Relaxed crystal structures

BN (F-43m), relaxed in r2SCAN+rVV10:
{"group": "F-43m", "cell": {"a": 3.607}, "sites": [["B", "4a", 0, 0, 0], ["N", "4c", 0.25, 0.25, 0.25]]}

WSi2N4 (P63/mmc), relaxed in r2SCAN+rVV10:
{"group": "P6_3/mmc", "cell": {"a": 2.895, "c": 19.683}, "sites": [["W", "2b", 0, 0, 0.25], ["Si", "4f", "1/3", "2/3", 0.4016], ["N", "4f", "1/3", "2/3", 0.3135], ["N", "4f", "1/3", "2/3", 0.5736]]}

WSi2N4 (R3m), relaxed in r2SCAN+rVV10:
{"group": "R3m", "cell": {"a": 2.885, "c": 30.04}, "sites": [["W", "3a", 0, 0, 0], ["Si", "3a", 0, 0, 0.7668], ["Si", "3a", 0, 0, 0.5666], ["N", "3a", 0, 0, 0.7086], ["N", "3a", 0, 0, 0.6247], ["N", "3a", 0, 0, 0.1169], ["N", "3a", 0, 0, 0.8831]]}

CuSi2N3 (Cmc21), relaxed in r2SCAN+rVV10:
{"group": "Cmc2_1", "cell": {"a": 9.18, "b": 5.276, "c": 4.868}, "sites": [["Cu", "4a", 0, 0.3599, 0], ["Si", "8b", 0.1676, 0.8396, -0.0124], ["N", "8b", 0.1976, 0.8586, 0.3444], ["N", "4a", 0, 0.2664, 0.4036]]}

MoSi2N4 (R3m), relaxed in r2SCAN+rVV10:
{"group": "R3m", "cell": {"a": 2.883, "c": 29.993}, "sites": [["Mo", "3a", 0, 0, 0], ["Si", "3a", 0, 0, 0.7667], ["Si", "3a", 0, 0, 0.5667], ["N", "3a", 0, 0, 0.7084], ["N", "3a", 0, 0, 0.6249], ["N", "3a", 0, 0, 0.1168], ["N", "3a", 0, 0, 0.8831]]}

WSi2N4 (R3m), relaxed in r2SCAN+rVV10:
{"group": "R3m", "cell": {"a": 2.89, "c": 29.656}, "sites": [["W", "3a", 0, 0, 0], ["Si", "3a", 0, 0, 0.4347], ["Si", "3a", 0, 0, 0.2328], ["N", "3a", 0, 0, 0.3759], ["N", "3a", 0, 0, 0.2912], ["N", "3a", 0, 0, 0.1183], ["N", "3a", 0, 0, 0.5496]]}
